Relaxed structures: CuZn(110) on NaTaO3(001) (orthorhombic perovskite structure)

The metal film is strained to fit the substrate, and the learned potential PET-MAD placed it. DFT then relaxed the substrate's upper half and the film's two nearest planes, with the rest of the film rigid.

The interface (16 Cu, 8 Na, 24 O, 8 Ta and 16 Zn atoms), relaxed in r2SCAN+rVV10:
72
Lattice="5.5038 0 0 0 7.7425 0 0 0 30.4174" pbc="T T F"
O 1.671 0.068 5.5
O 1.671 3.806 5.5
Na 2.884 5.808 6.002
O 5.296 5.808 6.092
Na 2.881 1.936 6.284
O 5.274 1.937 6.453
Ta 0.219 3.908 6.546
Ta 0.219 7.707 6.546
O 3.812 4.049 7.518
O 3.812 7.566 7.518
O 1.047 4.083 8.182
O 1.047 7.533 8.182
O 2.613 1.936 8.829
Ta 2.897 0.017 9.145
Ta 2.897 3.856 9.145
Na 0.255 1.936 9.333
Na 5.495 5.808 9.321
O 2.808 5.807 9.508
O 4.342 0.29 10.346
O 4.342 3.581 10.346
O 1.603 0.222 10.838
O 1.603 3.649 10.839
O 5.492 5.806 11.653
Na 2.994 1.935 11.819
Na 2.768 5.806 11.802
Ta 0.127 0.01 12.005
Ta 0.127 3.859 12.005
O 5.384 1.935 12.276
O 3.762 4.04 12.941
O 3.763 7.572 12.941
O 1.019 4.05 13.657
O 1.019 7.561 13.657
O 2.521 1.934 14.583
Ta 2.908 3.895 14.56
Ta 2.908 7.715 14.56
O 2.59 5.805 14.932
Na 0.174 1.935 15.059
Na 0.171 5.806 15.282
O 4.383 0.081 15.643
O 4.383 3.788 15.643
Zn 4.367 0.016 17.668
Zn 4.366 3.86 17.668
Zn 1.579 3.883 17.952
Zn 1.58 7.734 17.952
Cu 0.19 1.937 18.52
Cu 2.992 1.937 18.471
Cu 0.16 5.808 18.514
Cu 3.025 5.808 18.47
Cu 3.009 0.001 20.103
Cu 3.009 3.873 20.104
Cu 0.215 0.001 20.183
Cu 0.215 3.872 20.183
Zn 1.616 1.936 20.623
Zn 4.348 1.937 20.648
Zn 1.615 5.808 20.61
Zn 4.349 5.808 20.659
Zn 1.606 -0.001 22.671
Zn 4.358 -0.001 22.671
Cu 0.23 1.935 22.671
Cu 2.982 1.935 22.671
Zn 1.606 3.871 22.671
Zn 4.358 3.871 22.671
Cu 0.23 5.806 22.671
Cu 2.982 5.806 22.671
Cu 0.23 -0.001 24.726
Cu 2.982 -0.001 24.726
Zn 1.606 1.935 24.726
Zn 4.358 1.935 24.726
Cu 0.23 3.871 24.726
Cu 2.982 3.871 24.726
Zn 1.606 5.806 24.726
Zn 4.358 5.806 24.726

The substrate's slab alone (8 Na, 24 O and 8 Ta atoms), relaxed in r2SCAN+rVV10:
40
Lattice="5.5038 0 0 0 7.7425 0 0 0 30.4174" pbc="T T F"
O 1.671 0.068 5.5
O 1.671 3.806 5.5
Na 2.884 5.808 6.002
O 5.296 5.808 6.092
Na 2.881 1.936 6.284
O 5.274 1.937 6.453
Ta 0.219 3.908 6.546
Ta 0.219 7.707 6.546
O 3.812 4.049 7.518
O 3.812 7.566 7.518
O 1.047 4.083 8.182
O 1.047 7.533 8.182
O 2.613 1.936 8.829
Ta 2.897 0.017 9.145
Ta 2.897 3.856 9.145
Na 0.255 1.936 9.333
Na 5.495 5.808 9.321
O 2.808 5.807 9.508
O 4.342 0.29 10.346
O 4.342 3.581 10.346
O 1.609 0.236 10.83
O 1.609 3.636 10.83
O 0.004 5.806 11.639
Na 3 1.935 11.806
Na 2.758 5.806 11.805
Ta 0.135 0.009 12.004
Ta 0.134 3.861 12.004
O 5.372 1.935 12.289
O 3.779 4.06 12.96
O 3.779 7.552 12.96
O 1.031 4.051 13.641
O 1.031 7.561 13.641
Ta 2.949 3.904 14.597
Ta 2.949 7.708 14.597
O 2.495 1.935 14.695
Na 0.106 1.935 14.867
O 2.53 5.806 15.042
Na 0.108 5.806 15.151
O 4.395 0.067 15.649
O 4.395 3.802 15.649

The strained film alone (16 Cu and 16 Zn atoms), relaxed in r2SCAN+rVV10:
32
Lattice="5.5038 0 0 0 7.7425 0 0 0 30.4174" pbc="T T F"
Zn 1.959 3.716 17.246
Zn 4.711 3.716 17.246
Zn 1.959 7.587 17.246
Zn 4.711 7.587 17.246
Cu 0.584 1.779 17.839
Cu 3.336 1.779 17.839
Cu 0.584 5.651 17.839
Cu 3.336 5.651 17.839
Cu 0.586 3.715 19.578
Cu 3.338 3.715 19.578
Cu 0.586 7.586 19.578
Cu 3.338 7.586 19.578
Zn 1.961 1.779 19.963
Zn 4.713 1.779 19.963
Zn 1.961 5.651 19.963
Zn 4.713 5.651 19.963
Cu 0.587 1.777 22.018
Cu 3.339 1.777 22.018
Zn 1.963 3.713 22.018
Zn 4.715 3.713 22.018
Cu 0.587 5.648 22.018
Cu 3.339 5.648 22.018
Zn 1.963 7.584 22.018
Zn 4.715 7.584 22.018
Zn 1.963 1.777 24.073
Zn 4.715 1.777 24.073
Cu 0.587 3.713 24.073
Cu 3.339 3.713 24.073
Zn 1.963 5.648 24.073
Zn 4.715 5.648 24.073
Cu 0.587 7.584 24.073
Cu 3.339 7.584 24.073
